Relaxed surfaces of LuVO4 (I41/amd)

Miller indices refer to the conventional cell with roughly a = 7.0 Å, c = 6.2 Å. A slab's termination, or an adsorbate's site, needn't be the most stable one. Unless it was free, the lattice is the bulk crystal's, which may come from another functional.

A (100) slab with OH added as an adsorbate (1 H, 6 Lu, 25 O and 6 V atoms, net moment 1 μB), relaxed in r2SCAN with the first 22 atoms held:
38
Lattice="6.2151 0 0 0 7.0156 0 0 0 24.8782" pbc="T T F"
O 2.698 1.754 6.43
O 3.517 5.262 6.43
O 5.011 0.452 7.561
V 3.864 1.754 7.609
O 5.011 3.055 7.561
O 1.205 3.96 7.561
V 2.351 5.262 7.609
O 1.205 6.563 7.561
Lu 0.811 1.754 7.756
Lu 5.404 5.262 7.756
O 2.823 1.754 8.998
O 3.392 5.262 8.998
O 0.327 1.754 9.883
O 5.888 5.262 9.883
O 4.361 0.44 11.189
Lu 2.357 1.754 11.189
V 5.441 1.754 11.189
O 4.361 3.067 11.189
O 1.854 3.948 11.189
V 0.774 5.262 11.189
Lu 3.858 5.262 11.189
O 1.854 6.575 11.189
O 0.315 1.729 12.501
O 5.905 5.285 12.509
O 2.771 1.585 13.371
O 3.445 5.431 13.379
O 1.293 3.937 14.441
O 4.908 3.054 14.52
V 3.834 1.73 14.72
Lu 0.761 1.752 14.663
Lu 5.453 5.226 14.683
V 2.394 5.3 14.709
O 5.011 0.451 14.919
O 1.212 6.543 14.912
O 2.69 1.872 15.925
O 3.48 5.15 15.946
O 0.371 3.717 16.351
H 1.191 3.853 16.853

A (100) slab with OH added as an adsorbate (1 H, 6 Lu, 25 O and 6 V atoms, net moment 1 μB), relaxed in r2SCAN with the first 22 atoms held:
38
Lattice="6.2151 0 0 0 7.0156 0 0 0 24.8782" pbc="T T F"
O 2.698 1.754 6.43
O 3.517 5.262 6.43
O 5.011 0.452 7.561
V 3.864 1.754 7.609
O 5.011 3.055 7.561
O 1.205 3.96 7.561
V 2.351 5.262 7.609
O 1.205 6.563 7.561
Lu 0.811 1.754 7.756
Lu 5.404 5.262 7.756
O 2.823 1.754 8.998
O 3.392 5.262 8.998
O 0.327 1.754 9.883
O 5.888 5.262 9.883
O 4.361 0.44 11.189
Lu 2.357 1.754 11.189
V 5.441 1.754 11.189
O 4.361 3.067 11.189
O 1.854 3.948 11.189
V 0.774 5.262 11.189
Lu 3.858 5.262 11.189
O 1.854 6.575 11.189
O 0.304 1.752 12.511
O 5.891 5.264 12.497
O 2.797 1.72 13.376
O 3.41 5.298 13.378
Lu 5.444 5.269 14.622
Lu 0.798 1.746 14.702
V 3.856 1.719 14.718
O 4.995 3.068 14.718
O 1.258 3.955 14.726
O 4.99 0.427 14.758
V 2.379 5.263 14.767
O 1.208 6.553 14.872
O 3.551 5.219 15.945
O 2.779 1.724 15.966
O 6.036 2.513 16.645
H 5.241 2.179 17.091

A (100) slab (6 Lu, 24 O and 6 V atoms), relaxed in HSE06+D4 with the first 22 atoms held:
36
Lattice="6.2151 0 0 0 7.0156 0 0 0 24.8782" pbc="T T F"
O 2.698 1.754 6.43
O 3.517 5.262 6.43
O 5.011 0.452 7.561
V 3.864 1.754 7.609
O 5.011 3.055 7.561
O 1.205 3.96 7.561
V 2.351 5.262 7.609
O 1.205 6.563 7.561
Lu 0.811 1.754 7.756
Lu 5.404 5.262 7.756
O 2.823 1.754 8.998
O 3.392 5.262 8.998
O 0.327 1.754 9.883
O 5.888 5.262 9.883
O 4.361 0.44 11.189
Lu 2.357 1.754 11.189
V 5.441 1.754 11.189
O 4.361 3.067 11.189
O 1.854 3.948 11.189
V 0.774 5.262 11.189
Lu 3.858 5.262 11.189
O 1.854 6.575 11.189
O 0.313 1.754 12.483
O 5.902 5.262 12.483
O 2.826 1.754 13.38
O 3.389 5.262 13.38
Lu 0.819 1.754 14.607
Lu 5.396 5.262 14.607
V 3.872 1.754 14.75
V 2.343 5.262 14.75
O 5.006 0.459 14.796
O 5.006 3.049 14.796
O 1.209 3.966 14.796
O 1.209 6.557 14.796
O 2.727 1.754 15.926
O 3.488 5.262 15.926

A (100) slab with OH added as an adsorbate (1 H, 6 Lu, 25 O and 6 V atoms, net moment 1 μB), relaxed in HSE06+D4 with the first 22 atoms held:
38
Lattice="6.2151 0 0 0 7.0156 0 0 0 24.8782" pbc="T T F"
O 2.698 1.754 6.43
O 3.517 5.262 6.43
O 5.011 0.452 7.561
V 3.864 1.754 7.609
O 5.011 3.055 7.561
O 1.205 3.96 7.561
V 2.351 5.262 7.609
O 1.205 6.563 7.561
Lu 0.811 1.754 7.756
Lu 5.404 5.262 7.756
O 2.823 1.754 8.998
O 3.392 5.262 8.998
O 0.327 1.754 9.883
O 5.888 5.262 9.883
O 4.361 0.44 11.189
Lu 2.357 1.754 11.189
V 5.441 1.754 11.189
O 4.361 3.067 11.189
O 1.854 3.948 11.189
V 0.774 5.262 11.189
Lu 3.858 5.262 11.189
O 1.854 6.575 11.189
O 0.289 1.752 12.498
O 5.906 5.264 12.484
O 2.797 1.726 13.378
O 3.406 5.294 13.38
Lu 5.43 5.267 14.606
O 4.986 0.433 14.734
Lu 0.805 1.746 14.682
V 3.864 1.721 14.7
O 4.997 3.057 14.72
O 1.263 3.96 14.715
V 2.369 5.263 14.749
O 1.21 6.547 14.847
O 2.808 1.722 15.946
O 3.52 5.224 15.926
O 6.013 2.512 16.65
H 5.198 2.199 17.07
